Relaxed crystal structures

Ba5Ga5Sn (P-6m2), relaxed in r2SCAN:
{"group": "P-6m2", "cell": {"a": 6.062, "c": 10.843}, "sites": [["Ba", "1a", 0, 0, 0], ["Ba", "2h", "1/3", "2/3", 0.3316], ["Ba", "2i", "2/3", "1/3", 0.2055], ["Ga", "2g", 0, 0, 0.3354], ["Ga", "3k", 0.8132, 0.1868, 0.5], ["Sn", "1c", "1/3", "2/3", 0]]}

Ba5In5Pb (P-6m2), relaxed in r2SCAN:
{"group": "P-6m2", "cell": {"a": 6.344, "c": 11.577}, "sites": [["Ba", "1a", 0, 0, 0], ["Ba", "2h", "1/3", "2/3", 0.3248], ["Ba", "2i", "2/3", "1/3", 0.2], ["In", "2g", 0, 0, 0.3027], ["In", "3k", 0.8244, 0.1756, 0.5], ["Pb", "1c", "1/3", "2/3", 0]]}

Ba5Tl5Pb (P-6m2), relaxed in r2SCAN:
{"group": "P-6m2", "cell": {"a": 6.42, "c": 11.639}, "sites": [["Ba", "1a", 0, 0, 0], ["Ba", "2h", "1/3", "2/3", 0.3249], ["Ba", "2i", "2/3", "1/3", 0.2021], ["Tl", "2g", 0, 0, 0.2905], ["Tl", "3k", 0.8271, 0.1729, 0.5], ["Pb", "1c", "1/3", "2/3", 0]]}

Ba5In5Bi (P-6m2), relaxed in r2SCAN:
{"group": "P-6m2", "cell": {"a": 6.332, "c": 11.592}, "sites": [["Ba", "1a", 0, 0, 0], ["Ba", "2h", "1/3", "2/3", 0.3206], ["Ba", "2i", "2/3", "1/3", 0.2141], ["In", "2g", 0, 0, 0.3002], ["In", "3k", 0.8254, 0.1746, 0.5], ["Bi", "1c", "1/3", "2/3", 0]]}

Ba5In5Bi (P-6m2), relaxed in PBE:
{"group": "P-6m2", "cell": {"a": 6.37, "c": 11.634}, "sites": [["Ba", "1a", 0, 0, 0], ["Ba", "2h", "1/3", "2/3", 0.3215], ["Ba", "2i", "2/3", "1/3", 0.2119], ["In", "2g", 0, 0, 0.2967], ["In", "3k", 0.826, 0.174, 0.5], ["Bi", "1c", "1/3", "2/3", 0]]}

Ba5Hg3Pb3 (P-6m2), relaxed in PBE:
{"group": "P-6m2", "cell": {"a": 6.401, "c": 11.605}, "sites": [["Ba", "1a", 0, 0, 0], ["Ba", "2h", "1/3", "2/3", 0.3245], ["Ba", "2i", "2/3", "1/3", 0.2119], ["Pb", "2g", 0, 0, 0.2923], ["Hg", "3k", 0.8242, 0.1758, 0.5], ["Pb", "1c", "1/3", "2/3", 0]]}

Ba5Tl2In3Pb (P-6m2), relaxed in r2SCAN:
{"group": "P-6m2", "cell": {"a": 6.34, "c": 11.599}, "sites": [["Ba", "1a", 0, 0, 0], ["Ba", "2h", "1/3", "2/3", 0.3253], ["Ba", "2i", "2/3", "1/3", 0.1999], ["Tl", "2g", 0, 0, 0.2966], ["In", "3k", 0.8248, 0.1752, 0.5], ["Pb", "1c", "1/3", "2/3", 0]]}

Ba5Tl2In3Bi (P-6m2), relaxed in r2SCAN:
{"group": "P-6m2", "cell": {"a": 6.328, "c": 11.609}, "sites": [["Ba", "1a", 0, 0, 0], ["Ba", "2h", "1/3", "2/3", 0.3209], ["Ba", "2i", "2/3", "1/3", 0.214], ["Tl", "2g", 0, 0, 0.2938], ["In", "3k", 0.8259, 0.1741, 0.5], ["Bi", "1c", "1/3", "2/3", 0]]}

Ba5In2Ga3Bi (P-6m2), relaxed in r2SCAN:
{"group": "P-6m2", "cell": {"a": 6.207, "c": 11.124}, "sites": [["Ba", "1a", 0, 0, 0], ["Ba", "2h", "1/3", "2/3", 0.3312], ["Ba", "2i", "2/3", "1/3", 0.2192], ["In", "2g", 0, 0, 0.3261], ["Ga", "3k", 0.8079, 0.1921, 0.5], ["Bi", "1c", "1/3", "2/3", 0]]}

Ba3Sr2In5Bi (P-6m2), relaxed in r2SCAN:
{"group": "P-6m2", "cell": {"a": 6.241, "c": 11.587}, "sites": [["Ba", "1a", 0, 0, 0], ["Ba", "2h", "1/3", "2/3", 0.32], ["Sr", "2i", "2/3", "1/3", 0.2149], ["In", "2g", 0, 0, 0.2955], ["In", "3k", 0.8267, 0.1733, 0.5], ["Bi", "1c", "1/3", "2/3", 0]]}

Ba5Tl2In3Sn (P-6m2), relaxed in r2SCAN:
{"group": "P-6m2", "cell": {"a": 6.323, "c": 11.574}, "sites": [["Ba", "1a", 0, 0, 0], ["Ba", "2h", "1/3", "2/3", 0.3237], ["Ba", "2i", "2/3", "1/3", 0.198], ["Tl", "2g", 0, 0, 0.2965], ["In", "3k", 0.8248, 0.1752, 0.5], ["Sn", "1c", "1/3", "2/3", 0]]}

Ba5In3Ga2Bi (P-6m2), relaxed in r2SCAN:
{"group": "P-6m2", "cell": {"a": 6.215, "c": 11.324}, "sites": [["Ba", "1a", 0, 0, 0], ["Ba", "2h", "1/3", "2/3", 0.3197], ["Ba", "2i", "2/3", "1/3", 0.2152], ["Ga", "2g", 0, 0, 0.3036], ["In", "3k", 0.8295, 0.1705, 0.5], ["Bi", "1c", "1/3", "2/3", 0]]}

Ba5Ga5Bi (P-6m2), relaxed in r2SCAN:
{"group": "P-6m2", "cell": {"a": 6.024, "c": 11.002}, "sites": [["Ba", "1a", 0, 0, 0], ["Ba", "2h", "1/3", "2/3", 0.3299], ["Ba", "2i", "2/3", "1/3", 0.2217], ["Ga", "2g", 0, 0, 0.3269], ["Ga", "3k", 0.8188, 0.1812, 0.5], ["Bi", "1c", "1/3", "2/3", 0]]}
